Relaxed surfaces of Bi3AsO6 (P-1)

Miller indices refer to the conventional cell with roughly a = 5.0 Å, b = 13.3 Å, c = 5.6 Å, alpha = 85.6°, beta = 91.4°, gamma = 99.6°. A slab's termination, or an adsorbate's site, needn't be the most stable one. Unless it was free, the lattice is the bulk crystal's, which may come from another functional.

A (100) slab (6 As, 18 Bi and 36 O atoms), relaxed in r2SCAN:
60
Lattice="5.5846 0 0 1.0249 13.2366 0 0 0 28.2396" pbc="T T F"
Bi 5.168 8.689 7.241
O 1.346 7.568 7.479
As 2.768 11.43 7.607
O 4.274 12.335 7.888
O 4.175 7.378 8.532
O 3.333 9.983 8.46
O 6.074 9.827 8.722
O 1.802 12.278 8.874
Bi 4.309 5.002 9.042
Bi 1.19 1.532 9.142
Bi 2.264 8.112 9.246
Bi 5.417 11.686 9.572
O 2.409 5.759 9.738
O 3.237 3.155 9.843
O 0.429 3.397 9.816
O 4.834 0.885 9.928
O 2.297 1.031 10.899
O 5.142 5.646 10.858
As 3.839 1.94 10.979
Bi 1.441 4.683 11.232
Bi 5.033 7.775 12.103
O 1.356 6.818 12.396
As 2.659 10.551 12.428
O 4.2 11.429 12.593
O 3.246 9.224 13.452
O 4.098 6.623 13.561
O 6.018 8.97 13.613
O 1.673 11.507 13.577
Bi 1.036 0.766 13.895
Bi 4.175 4.202 14.001
Bi 2.175 7.416 14.239
Bi 5.314 10.852 14.344
O 0.332 2.648 14.626
O 4.677 0.111 14.662
O 2.252 4.995 14.678
O 3.104 2.394 14.788
O 2.15 0.189 15.647
As 3.691 1.066 15.812
O 4.994 4.8 15.843
Bi 1.318 3.843 16.137
Bi 4.91 6.935 17.008
As 2.511 9.678 17.261
O 4.053 10.587 17.341
O 1.208 5.972 17.382
O 1.516 10.733 18.312
O 5.921 8.221 18.423
O 3.113 8.463 18.397
O 3.942 5.859 18.502
Bi 1.958 13.169 18.667
Bi 4.086 3.506 18.994
Bi 5.16 10.086 19.098
Bi 2.041 6.616 19.197
O 5.573 12.577 19.366
O 0.276 1.791 19.517
O 2.176 4.24 19.707
O 3.018 1.635 19.78
O 3.101 12.52 20.352
As 3.583 0.188 20.633
O 5.004 4.05 20.761
Bi 1.182 2.929 20.999

A (1-10) slab (6 As, 18 Bi and 36 O atoms), relaxed in r2SCAN:
60
Lattice="5.5846 0 0 0.8952 13.3536 0 0 0 28.0606" pbc="T T F"
Bi 4.187 5.484 7.273
O 2.37 6.546 7.497
O 4.044 13.117 8.303
As 2.551 12.156 8.357
O 3.157 4.041 8.524
O 5.869 4.438 8.519
O 5.042 6.92 8.547
Bi 1.034 2.433 8.598
Bi 4.893 9.362 8.962
O 0.646 0.03 9.201
Bi 1.359 6.26 9.262
O 1.212 8.57 9.605
O 4.754 2.121 9.695
O 3.135 11.182 9.725
O 5.882 10.991 9.985
As 3.708 3.489 10.134
Bi 5.185 13.009 10.12
O 2.166 2.633 10.394
O 3.952 8.774 10.722
Bi 2.051 9.784 11.104
Bi 4.048 6.694 12.045
O 2.115 7.668 12.373
O 3.047 0.556 12.984
Bi 0.906 3.46 13.233
O 5.778 5.474 13.213
As 2.398 13.044 13.181
O 2.972 5.284 13.428
O 4.851 7.922 13.556
O 0.523 1.014 13.874
Bi 4.775 10.342 13.901
O 4.543 3.127 14.186
Bi 1.186 7.152 14.16
O 1.11 9.572 14.504
O 2.989 12.21 14.633
Bi 4.16 0.681 14.828
O 5.768 12.021 14.847
As 3.564 4.45 14.88
O 2.019 3.585 15.076
O 3.846 9.827 15.688
Bi 1.913 10.8 16.015
Bi 3.91 7.711 16.956
O 2.009 8.72 17.339
O 2.9 1.508 17.666
As 1.358 0.652 17.926
Bi 0.777 4.486 17.94
O 5.664 6.504 18.076
O 2.826 6.313 18.335
O 0.312 2.019 18.366
O 4.75 8.925 18.456
Bi 4.603 11.235 18.798
O 4.42 4.111 18.86
Bi 1.068 8.132 19.098
O 1.909 0.1 19.537
Bi 4.032 1.708 19.463
O 0.919 10.575 19.514
O 5.677 13.056 19.542
As 3.41 5.338 19.703
O 1.917 4.377 19.757
O 3.591 10.948 20.564
Bi 1.774 12.01 20.788

A (010) slab (2 As, 6 Bi and 12 O atoms), relaxed in r2SCAN:
20
Lattice="4.9551 0 0 -0.1461 5.5827 0 0 0 25.5303" pbc="T T F"
O 2.587 3.731 7.263
O 3.658 1.187 7.628
Bi 1.857 0.017 7.753
As 3.618 2.808 8.368
O 2.443 2.311 9.606
O 1.84 5.144 9.757
Bi 1.14 3.273 11.148
Bi 3.384 0.512 11.187
O 1.742 1.402 12.091
O 2.792 4.175 12.058
O 0.3 3.213 13.44
O 4.206 0.439 13.472
Bi 3.614 4.103 14.343
Bi 0.903 1.341 14.382
O 0.057 5.053 15.774
O 4.555 2.304 15.924
As 3.38 1.807 17.162
Bi 0.186 4.598 17.778
O 3.34 3.427 17.902
O 4.41 0.884 18.268

A (001) slab (4 As, 12 Bi and 24 O atoms), relaxed in r2SCAN with the first 18 atoms held:
40
Lattice="4.9551 0 0 -2.7663 13.0946 0 0 0 26.7523" pbc="T T F"
O 4.546 0.934 11.436
O -0.799 5.757 11.488
Bi 1.683 11.49 11.622
Bi -1.592 8.061 11.693
Bi 0.914 4.812 12.265
As 3.552 1.992 12.485
O 1.687 7.131 12.503
O -1.478 11.693 12.797
O -0.186 3.078 13.185
O 2.229 9.604 13.568
O 3.52 0.989 13.955
O 0.355 5.55 14.249
As -1.509 10.69 14.268
Bi 1.128 7.87 14.487
Bi 0.36 1.192 15.13
Bi 3.635 4.621 15.059
O 2.842 6.925 15.264
O 2.452 11.747 15.316
O 4.713 0.689 8.487
As 2.376 11.989 8.483
Bi 1.539 8.488 8.94
O 0.987 11.181 9.078
Bi -0.713 5.419 9.374
O 1.102 6.424 9.362
O -1.462 7.77 9.511
Bi 0.991 1.536 9.935
O 0.251 3.589 10.131
O -1.813 12.119 10.144
O 1.767 9.298 10.864
O 0.275 3.384 15.889
O 3.856 0.563 16.608
O 1.791 9.093 16.622
Bi 1.052 11.146 16.817
O 3.505 4.912 17.241
O 0.941 6.258 17.391
Bi 2.755 7.263 17.378
O 1.055 1.501 17.675
Bi 0.504 4.194 17.813
As 4.622 0.693 18.27
O 2.285 11.993 18.266

A (001) slab (6 As, 18 Bi and 36 O atoms), relaxed in r2SCAN with the first 16 atoms held:
60
Lattice="4.9551 0 0 -2.7663 13.0946 0 0 0 32.3198" pbc="T T F"
O 0.355 5.55 14.249
As -1.509 10.69 14.268
Bi 1.128 7.87 14.487
Bi 0.36 1.192 15.13
Bi 3.635 4.621 15.059
O 2.842 6.925 15.264
O 2.452 11.747 15.316
O -0.07 3.104 15.974
O 1.967 9.166 16.346
O 4.4 0.522 17.003
O -0.946 5.344 17.056
Bi 1.537 11.077 17.189
Bi 3.217 7.649 17.26
Bi 0.768 4.4 17.833
As 3.406 1.579 18.052
O 1.541 6.719 18.071
As -2.357 12.144 8.446
O -0.123 0.789 8.507
Bi 1.632 8.494 8.936
O 1.224 11.261 9.039
Bi -0.707 5.551 9.301
O 1.18 6.449 9.371
O -1.366 7.874 9.516
Bi 0.959 1.703 10.05
O 0.162 3.676 10.041
O -1.648 12.223 10.127
O 1.768 9.276 10.876
O -0.857 5.846 11.405
Bi 1.667 11.549 11.376
O 4.474 0.995 11.511
Bi -1.544 8.119 11.78
Bi 0.914 4.938 12.224
As 3.452 2.024 12.563
O 1.779 7.039 12.559
O -1.52 11.636 12.8
O -0.287 3.174 13.084
O 2.289 9.503 13.573
O 3.46 1.083 14.055
O -1.563 11.187 18.264
O -0.392 2.767 18.747
O 2.184 9.095 19.235
O 3.417 0.633 19.52
O 0.118 5.23 19.761
As -1.556 10.245 19.757
Bi 0.983 7.331 20.096
Bi 3.441 4.15 20.54
O 2.378 11.274 20.808
Bi 0.229 0.72 20.944
O 2.754 6.423 20.915
O 0.128 2.993 21.443
O 3.545 0.046 22.193
O 1.734 8.594 22.279
Bi 0.937 10.566 22.27
O 3.263 4.396 22.804
O 0.717 5.82 22.948
Bi 2.603 6.718 23.019
O 0.672 1.008 23.281
Bi 0.264 3.775 23.384
O 2.02 11.48 23.812
As 4.253 0.126 23.874

A (-112) slab (10 As, 30 Bi and 60 O atoms), relaxed in r2SCAN with the first 36 atoms held:
100
Lattice="11.2475 0 0 2.8819 13.0696 0 0 0 26.6212" pbc="T T F"
Bi 3.406 5.207 11.188
O 4.568 12.341 11.25
O 1.813 3.774 11.515
O 4.078 7.535 11.516
O 7.595 3.547 11.629
Bi 5.985 8.424 11.598
As 8.958 2.415 11.743
O 6.688 6.109 12.019
O 10.756 7.563 12.145
As 8.487 11.256 12.421
O 9.85 10.125 12.535
Bi 11.46 5.247 12.566
O 2.119 6.136 12.648
O 4.384 9.898 12.648
O 1.629 1.33 12.914
Bi 2.791 8.464 12.975
O 8.221 1.58 13.131
Bi 6.089 1.873 13.233
Bi 4.41 11.898 13.388
O 13.525 12.192 13.49
Bi 7.708 5.307 13.646
O 8.869 12.442 13.707
O 6.114 3.874 13.973
O 8.379 7.636 13.974
O 11.896 3.647 14.086
Bi 10.286 8.524 14.055
As 2.012 2.516 14.2
O 10.99 6.209 14.476
O 3.81 7.663 14.602
As 12.788 11.356 14.878
Bi 4.514 5.348 15.024
O 2.904 10.225 14.992
O 6.421 6.236 15.105
O 8.686 9.998 15.106
O 5.931 1.43 15.372
Bi 7.092 8.565 15.433
O 3.191 7.504 7.703
Bi 3.401 5.364 7.851
O 12.77 9.895 7.891
As 11.231 10.638 8.146
Bi 5.956 8.932 8.155
O 7.361 10.438 8.165
O 4.545 0.738 8.302
O 8.585 3.834 8.304
Bi 9.311 1.863 8.459
Bi 10.468 4.957 8.604
O 4.813 12.119 8.708
O 11.629 12.244 8.868
O 3.191 3.09 8.98
O 11.227 7.412 8.998
O 5.005 5.497 9.087
Bi 1.98 8.222 9.227
As 4.676 2.202 9.326
O 10.923 2.944 9.303
Bi 6.934 12.104 9.431
O 2.172 5.771 9.559
O 6.828 7.734 9.659
O 5.064 9.804 9.927
O 10.998 10.047 9.896
As 3.912 11.309 9.943
Bi 7.101 5.206 10.025
O 9.355 5.803 10.149
O 8.526 1.302 10.394
Bi 9.781 8.12 10.373
Bi 1.788 1.893 10.665
O 3.967 1.513 10.833
Bi 11.302 11.949 10.983
O 9.195 12.197 11.048
O 1.303 1.575 15.574
Bi 10.444 1.822 15.638
O 6.531 12.259 15.788
Bi 8.71 11.879 15.956
Bi 11.965 5.652 16.249
O 13.22 12.47 16.228
O 12.391 7.969 16.473
Bi 3.397 8.566 16.596
As 6.586 2.462 16.678
O 10.748 3.724 16.725
O 5.435 3.967 16.694
O 3.67 6.038 16.962
O 8.327 8.001 17.062
Bi 3.565 1.667 17.19
O 10.823 10.828 17.319
As 5.822 11.57 17.295
Bi 8.519 5.549 17.395
O 5.493 8.274 17.534
O 10.519 6.359 17.624
O 7.307 10.682 17.641
O 10.117 1.527 17.754
O 5.686 1.653 17.913
Bi 11.278 8.815 18.017
Bi 12.435 11.908 18.162
O 13.161 9.938 18.317
O 5.954 13.033 18.32
As 10.515 3.133 18.475
O 3.138 3.333 18.456
Bi 4.543 4.84 18.466
O 8.976 3.876 18.73
Bi 7.098 8.408 18.77
O 7.308 6.268 18.918

A (-122) slab (10 As, 30 Bi and 60 O atoms), relaxed in r2SCAN with the first 34 atoms held:
100
Lattice="11.2475 0 0 -4.0639 13.3972 0 0 0 25.5844" pbc="T T F"
O 6.342 0.198 10.797
Bi 4.41 13.288 10.75
As 8.958 3.664 10.872
O 1.686 0.484 10.964
Bi 2.791 9.837 10.974
O 2.119 7.488 11.079
Bi 0.212 6.6 11.162
Bi -0.961 10.094 12.025
O 8.379 9.205 12.108
O 1.629 2.812 12.223
Bi 7.708 6.856 12.213
As 1.541 13.029 12.315
O 8.221 3.098 12.39
Bi 6.089 3.405 12.437
O 2.904 11.938 12.634
O 3.81 9.348 12.721
O 6.114 5.507 12.797
O -2.562 11.735 12.787
O -0.257 7.895 12.864
O 0.649 5.305 12.95
Bi 1.528 0.44 13.148
O 10.643 0.748 13.194
As 2.012 4.214 13.27
O 5.987 1.033 13.362
Bi 7.092 10.386 13.372
O 6.421 8.037 13.477
Bi 4.514 7.149 13.56
Bi 3.341 10.643 14.422
O 1.434 9.755 14.505
O 5.931 3.362 14.62
Bi 0.762 7.405 14.61
As 9.906 0.181 14.712
O 1.275 3.647 14.787
Bi -0.857 3.954 14.834
O -0.287 8.033 6.835
Bi 1.689 8.589 7.058
O 8.826 4.291 7.249
O 4.615 1.621 7.417
Bi -0.64 5.591 7.375
O 5.47 10.78 7.735
Bi 9.577 2.446 7.837
O 6.694 8.077 7.859
As 4.065 11.66 8.118
O 3.226 3.904 8.334
O 1.723 6.861 8.271
O 0.848 9.983 8.327
As 4.736 3.057 8.466
O -0.11 3.722 8.543
Bi -1.186 9.278 8.477
O -1.836 13.358 8.517
Bi 7.269 6.125 8.615
O 4.596 13.304 8.585
O -1.881 6.698 8.654
Bi 4.326 0.113 8.88
Bi 6.111 9.343 9.347
Bi 3.261 6.365 9.613
O 4.058 8.69 9.623
O 8.67 2.242 9.782
As -2.668 12.524 9.846
O 4.124 2.039 9.892
Bi 1.766 2.957 9.874
O 4.126 11.306 9.985
O -1.326 11.37 10.155
O 7.619 4.686 10.443
O 6.753 7.265 10.409
O -0.615 8.68 10.387
O 1.934 4.952 10.514
O 1.619 12.29 15.07
O 7.181 12.557 15.141
O 4.168 8.562 15.197
O 8.047 9.978 15.176
O 4.879 5.872 15.429
O -0.573 5.936 15.6
Bi 5.851 0.888 15.71
O 3.493 1.807 15.692
As 6.221 4.719 15.739
O 10.194 1.604 15.803
O -0.506 8.552 15.961
Bi 0.292 10.878 15.972
Bi 8.689 7.9 16.238
Bi 3.29 3.732 16.705
O 5.434 10.545 16.93
O 7.727 0.123 17.042
O -1.043 3.939 16.999
Bi 7.531 11.117 16.969
As 2.88 0.789 17.118
O 5.388 3.885 17.067
Bi 4.738 7.965 17.107
O 2.704 7.26 17.258
O 1.83 10.382 17.313
O 0.327 13.338 17.25
As -0.512 5.583 17.466
Bi 9.287 1.4 17.747
O 8.106 9.166 17.726
O -1.917 6.462 17.849
O 3.002 2.224 18.168
Bi 4.192 11.652 18.21
O 5.974 12.952 18.335
Bi 1.864 8.653 18.527
O 3.84 9.21 18.749

A (011) slab (4 As, 12 Bi and 24 O atoms), relaxed in r2SCAN with the first 16 atoms held:
40
Lattice="4.9551 0 0 2.0427 13.8502 0 0 0 24.1938" pbc="T T F"
Bi 0.506 1.056 10.509
O 5.031 3.145 10.513
O 4.156 5.631 10.603
O 1.687 7.298 10.98
O 2.229 9.989 10.961
As 3.446 11.265 11.165
Bi 0.914 5.079 11.694
O 2.452 12.655 11.7
O 4.546 1.195 12.494
Bi 6.083 8.771 12.5
As 3.552 2.585 13.029
O 4.769 3.861 13.233
O 5.31 6.552 13.214
O 2.842 8.219 13.591
O 1.967 10.705 13.681
Bi 6.492 12.795 13.685
Bi 1.583 6.669 7.226
O 6.441 12.904 7.28
As 3.659 0.586 7.849
O 3.565 6.47 7.963
O 4.969 1.617 8.243
O 1.677 8.345 8.408
O 1.173 5.081 8.525
Bi 4.193 4.317 8.874
Bi 6.192 11.636 8.928
O 3.342 11.756 9.44
O 5.741 13.721 9.634
Bi 3.31 7.825 9.781
Bi 3.687 6.025 14.413
O 1.257 0.13 14.56
O 3.656 2.094 14.753
Bi 0.806 2.214 15.266
Bi 2.805 9.533 15.32
O 5.825 8.769 15.669
O 5.321 5.505 15.786
O 2.029 12.233 15.95
O 3.433 7.381 16.231
As 3.339 13.264 16.345
O 0.557 0.947 16.914
Bi 5.414 7.181 16.968

A (112) slab (10 As, 30 Bi and 60 O atoms), relaxed in r2SCAN with the first 42 atoms held:
100
Lattice="11.5021 0 0 -4.7863 13.3192 0 0 0 28.065" pbc="T T F"
O 10.77 1.069 11.403
O -4.054 12.251 11.946
O 4.323 1.165 12.147
Bi 4.019 4.95 12.107
As -2.715 11.069 12.08
O 5.91 5.81 12.232
Bi 6.553 8.18 12.266
Bi 0.998 1.346 12.716
O 5.863 3.112 12.742
O 0.283 3.355 12.708
O -0.926 5.698 12.797
O 3.31 7.148 12.91
O 2.101 9.491 12.999
O -3.479 9.734 12.965
Bi 1.386 11.5 12.991
Bi 7.332 4.666 13.441
O 7.976 7.036 13.475
As 5.099 1.777 13.627
Bi -1.635 7.896 13.6
O -1.94 11.681 13.56
O 6.437 0.595 13.761
O 3.116 11.777 14.304
As 4.455 10.596 14.438
O -0.009 0.692 14.505
Bi -0.313 4.477 14.465
O 1.577 5.336 14.59
Bi 2.221 7.706 14.624
Bi 8.168 0.872 15.074
O 1.53 2.639 15.1
O 7.452 2.882 15.066
O 6.244 5.224 15.155
O -1.023 6.675 15.268
O 3.691 9.26 15.323
Bi -2.947 11.027 15.349
O -2.231 9.017 15.357
Bi 3 4.193 15.799
O 3.644 6.563 15.833
O 5.23 11.208 15.918
As 0.766 1.304 15.985
Bi 5.534 7.423 15.958
O 2.105 0.122 16.119
O -1.216 11.304 16.662
As 4.918 12.362 7.688
O 4.245 10.776 8.079
O 8.356 0.12 8.185
O 7.238 3.179 8.642
Bi 5.519 9.137 8.601
Bi 8.987 2.099 8.745
Bi 3.962 5.826 8.693
O 6.049 6.308 8.651
O 3.848 7.97 8.889
O 5.962 12.541 9.126
O -1.686 5.951 9.615
Bi -1.625 7.984 9.815
As 1.67 11.511 9.802
Bi 7.061 4.994 9.886
O 4.962 4.266 10.143
O 0.563 12.897 10.059
Bi 5.735 1.572 10.51
O 2.925 5.929 10.536
O 5.662 9.827 10.585
O 0.747 10.265 10.643
O 8.21 1.454 10.726
O 9.711 3.482 10.731
O 7.967 7.833 10.717
Bi -0.167 5.073 10.948
O 0.134 7.484 11.007
Bi 2.15 8.385 11.131
Bi 5.403 11.963 11.078
O 2.687 11.846 11.29
As 9.425 2.175 11.87
As 0.129 10.197 16.195
O 6.866 0.526 16.775
Bi 7.403 3.987 16.934
Bi 4.15 0.41 16.987
O 9.42 4.889 17.058
Bi -1.782 7.299 17.117
O 1.586 4.539 17.348
O -0.158 8.891 17.334
O 1.343 10.919 17.339
O 8.807 2.107 17.422
O 3.891 2.546 17.48
O 6.628 6.443 17.529
Bi 3.818 10.801 17.555
O 4.591 8.107 17.922
O 4.204 12.795 18.006
Bi 2.493 7.379 18.179
As 7.884 0.862 18.263
Bi -0.324 4.389 18.25
O -0.263 6.421 18.45
O -1.195 13.151 18.939
O 5.705 4.403 19.176
Bi 0.567 10.274 19.32
O 3.504 6.065 19.414
Bi 5.591 6.547 19.372
O 2.315 9.193 19.423
Bi 4.034 3.236 19.464
O 1.198 12.252 19.88
O 5.308 1.597 19.986
As 4.635 0.01 20.377

A (101) slab (6 As, 18 Bi and 36 O atoms), relaxed in r2SCAN with the first 24 atoms held:
60
Lattice="7.5624 0 0 2.191 13.0942 0 0 0 25.4419" pbc="T T F"
O 6.716 1.008 10.752
As 5.331 2.131 10.916
As 4.422 10.963 10.878
O 3.037 12.087 11.042
Bi 1.187 1.491 11.407
O 7.943 3.465 11.398
O 6.678 5.771 11.598
O 5.58 11.778 11.956
Bi 2.543 8.07 12.091
O 4.057 9.735 12.106
Bi 6.118 8.037 12.329
O 2.07 5.701 12.533
O 4.341 7.125 12.909
Bi 7.855 4.788 13.113
O 2.354 3.091 13.336
Bi 3.868 4.755 13.351
O 0.831 1.048 13.485
O 7.296 7.054 13.844
O 6.031 9.36 14.044
Bi 5.224 11.334 14.035
O 3.374 0.739 14.4
As 8.642 10.694 14.526
As 1.989 1.862 14.564
O 7.257 11.818 14.69
As 7.072 11.488 7.476
O 5.807 12.499 8.091
Bi 3.99 1.663 8.206
O 6.593 9.873 8.15
O 4.345 5.666 8.329
Bi 4.54 7.716 8.498
O 8.446 11.766 8.63
Bi 8.176 8.554 8.721
O 2.453 2.963 8.8
O 1.364 5.87 9.22
O 6.504 7.326 9.23
O 5.449 3.015 9.408
Bi 7.019 5.009 9.663
Bi 3.049 4.793 9.784
O 4.162 0.997 10.239
O 3.461 7.554 10.256
O 8.558 9.44 10.558
Bi 8.424 11.746 10.714
Bi 5.55 1.079 14.728
O 5.416 3.385 14.884
O 2.95 5.271 15.186
O 2.249 11.828 15.203
Bi 3.362 8.032 15.658
Bi 6.954 7.817 15.779
O 8.524 9.81 16.034
O 7.469 5.499 16.212
O 5.047 6.955 16.222
O 3.958 9.862 16.642
Bi 5.797 4.271 16.721
O 5.527 1.059 16.812
Bi 1.871 5.11 16.944
O 2.066 7.159 17.112
Bi 2.421 11.162 17.236
O 7.38 2.952 17.292
O 0.604 0.327 17.351
As 6.902 1.337 17.966

A (012) slab (8 As, 24 Bi and 48 O atoms), relaxed in r2SCAN with the first 34 atoms held:
80
Lattice="4.9551 0 0 -0.7237 26.3709 0 0 0 24.8917" pbc="T T F"
O 4.546 1.091 10.309
Bi 0.914 5.057 10.301
Bi 0.868 18.259 10.308
O 2.229 10.015 10.562
O 4.156 22.973 10.606
As 3.446 11.225 11.017
Bi 3.726 25.02 11.026
As 3.552 2.347 11.11
Bi 2.548 14.923 11.101
O 2.119 16.969 11.522
O 4.769 3.556 11.565
Bi 1.128 8.514 11.827
O 2.452 12.48 11.819
Bi 0.451 21.683 11.82
O 0.355 6.197 12.084
O 1.243 19.387 12.106
O 0.565 25.466 12.133
O 3.52 1.677 12.759
O 2.842 7.755 12.785
O 3.73 20.946 12.808
Bi 3.635 5.46 13.072
O 1.634 14.663 13.073
Bi 2.957 18.628 13.065
O 4.271 23.587 13.327
O 1.967 10.174 13.37
Bi 1.537 12.22 13.791
As 0.533 24.796 13.781
Bi 0.36 2.123 13.865
As 0.64 15.918 13.875
O -0.07 4.17 14.286
O 1.857 17.128 14.33
Bi 3.217 8.884 14.584
Bi 3.171 22.086 14.591
O -0.461 26.051 14.583
O 4.42 19.35 7.39
Bi 3.191 4.244 7.522
Bi 3.285 17.505 7.496
O 2.025 6.167 7.582
O 3.867 2.098 7.696
O 2.1 9.35 7.662
O -0.342 22.603 7.825
O 0.182 16.691 8.174
Bi 0.673 1.428 8.382
O 1.423 3.446 8.428
As 0.832 15.025 8.419
Bi 3.075 7.574 8.583
O 2.499 15.574 8.64
Bi 3.515 20.763 8.571
Bi 1.549 10.978 8.651
As 0.455 23.397 9.087
O -0.235 25.033 9.133
O 2.645 18.612 9.22
O 3.997 5.215 9.301
O 3.422 11.83 9.341
O 0.121 20.534 10.014
O 1.587 7.395 10.051
O 0.596 14.753 10.168
O 3.489 12.39 14.723
O 2.498 19.748 14.84
O 3.964 6.608 14.878
O 0.663 15.313 15.551
O 0.088 21.928 15.591
O 1.44 8.53 15.672
O 4.32 2.11 15.759
As 3.63 3.746 15.805
Bi 2.537 16.165 16.24
Bi 0.57 6.38 16.321
O 1.587 11.569 16.252
Bi 1.01 19.569 16.309
As 3.254 12.118 16.473
O 2.663 23.697 16.463
Bi 3.412 25.715 16.509
O 3.903 10.452 16.718
O 4.427 4.54 17.067
O 1.985 17.793 17.23
O 0.219 25.045 17.196
O 2.06 20.976 17.31
Bi 0.8 9.638 17.396
Bi 0.894 22.898 17.37
O 4.62 7.792 17.502

A (10-2) slab (10 As, 30 Bi and 60 O atoms), relaxed in r2SCAN with the first 36 atoms held:
100
Lattice="11.2475 0 0 -1.4197 13.2001 0 0 0 26.6529" pbc="T T F"
As 0.354 1.782 11.148
Bi 6.05 4.628 11.123
O 10.239 2.914 11.246
O 4.457 3.158 11.177
O 6.722 6.855 11.878
O 4.274 0.497 12.096
O 9.333 5.359 12.106
Bi 8.629 7.712 12.123
Bi 2.752 11.151 12.097
O 0.62 11.421 12.252
O 10.865 0.702 12.356
Bi 8.733 0.972 12.511
Bi 2.856 4.411 12.484
O 2.153 6.764 12.501
O 7.212 11.626 12.511
O 4.763 5.269 12.729
O 7.028 8.965 13.43
O 1.246 9.209 13.361
Bi 5.435 7.496 13.485
As -0.117 10.341 13.46
As 4.656 1.423 13.581
O 8.759 2.799 13.61
Bi 10.352 4.269 13.556
O 3.293 2.555 13.679
O -0.224 6.496 14.311
O 8.575 0.138 14.529
O 2.387 5 14.54
Bi 7.054 10.792 14.53
Bi 1.683 7.353 14.557
O 4.922 11.062 14.685
O 3.919 0.343 14.789
Bi 1.787 0.613 14.944
Bi 7.158 4.052 14.917
O 6.454 6.405 14.934
O 0.266 11.267 14.944
O 9.065 4.91 15.162
Bi 5.714 5.458 7.547
O 4.859 7.375 7.543
O 8.751 12.427 7.594
Bi 6.463 12.3 7.717
Bi 0.157 1.717 7.795
O 7.664 6.153 7.804
O 8.111 1.165 7.946
O 10.708 3.725 8.034
O 8.958 9.46 7.974
O 4.296 12.745 8.166
Bi 1.363 4.758 8.313
As 3.222 11.381 8.489
O 1.906 2.736 8.572
O 4.468 10.157 8.645
O 6.094 3.03 8.692
Bi 7.658 8.056 8.796
Bi 9.399 11.19 9.077
As 7.585 2.294 9.204
O 2.417 7.107 9.364
Bi 4.312 8.079 9.464
O 5.141 5.664 9.597
O 11.084 0.896 9.693
O 7.263 11.66 9.758
Bi 4.655 1.342 9.999
Bi 9.628 4.766 9.996
O 0.454 5.302 10.118
O 9.08 7.163 10.1
O 2.918 12.007 10.177
O 6.785 1.265 10.443
Bi 1.203 7.813 10.917
O 2.656 9.343 10.933
O 8.131 9.591 10.937
As 6.695 10.609 11.139
Bi 9.554 7.207 15.722
O -0.048 8.643 16.008
As 9.152 0.894 16.054
Bi 3.445 4.125 16.07
As 4.448 10.151 16.183
Bi 6.083 0.166 16.352
O 2.085 2.264 16.39
O 8.019 2.397 16.372
O 3.742 6.378 16.633
O 6.169 9.625 16.65
O 8.855 10.45 16.679
O 6.137 4.281 16.923
Bi -0.253 10.503 16.877
O 0.122 13.079 16.965
O 6.761 13.084 17.077
O 4.113 11.493 17.242
O 10.42 6.312 17.426
Bi 6.106 6.431 17.505
Bi -0.068 3.902 17.565
O 2.018 4.596 17.773
O 5.574 1.509 17.882
As 7.632 9.881 17.889
As 1.956 1.319 17.991
O 8.124 8.237 17.987
Bi 7.056 2.926 18.28
O 0.422 1.968 18.451
Bi 2.855 6.434 18.497
O 7.739 5.38 18.61
O 4.705 5.863 19.125
Bi 9.437 6.307 19.287
O 10.476 4.472 19.408
